Relaxed crystal structures

Zr2CdZn2 (P4/mbm), relaxed in r2SCAN:
{"group": "P4/mbm", "cell": {"a": 6.831, "c": 4.043}, "sites": [["Zr", "4g", 0.1679, 0.6679, 0], ["Cd", "2b", 0, 0, 0.5], ["Zn", "4h", 0.3709, 0.8709, 0.5]]}

Zr2CdZn2 (I4/mmm), relaxed in r2SCAN:
{"group": "I4/mmm", "cell": {"a": 3.05, "c": 20.03}, "sites": [["Cd", "2a", 0, 0, 0], ["Zr", "4e", 0, 0, 0.386], ["Zn", "4e", 0, 0, 0.2124]]}

Zr2Zn2Al (P4/mbm), relaxed in r2SCAN:
{"group": "P4/mbm", "cell": {"a": 6.609, "c": 4.143}, "sites": [["Zr", "4g", 0.1696, 0.6696, 0], ["Al", "2b", 0, 0, 0.5], ["Zn", "4h", 0.3691, 0.8691, 0.5]]}
